Relaxed crystal structures

CaYSnN3 (P3m1), relaxed in r2SCAN:
{"group": "P3m1", "cell": {"a": 3.371, "c": 8.377}, "sites": [["Ca", "1a", 0, 0, 0], ["N", "1b", "1/3", "2/3", 0.1936], ["Sn", "1c", "2/3", "1/3", 0.3298], ["N", "1a", 0, 0, 0.4775], ["Y", "1b", "1/3", "2/3", 0.6703], ["N", "1c", "2/3", "1/3", 0.8161]]}

CaPbN2 (R-3m), relaxed in r2SCAN:
{"group": "R-3m", "cell": {"a": 3.445, "c": 16.756}, "sites": [["Ca", "3a", 0, 0, 0], ["Pb", "3b", 0, 0, 0.5], ["N", "6c", 0, 0, 0.2442]]}
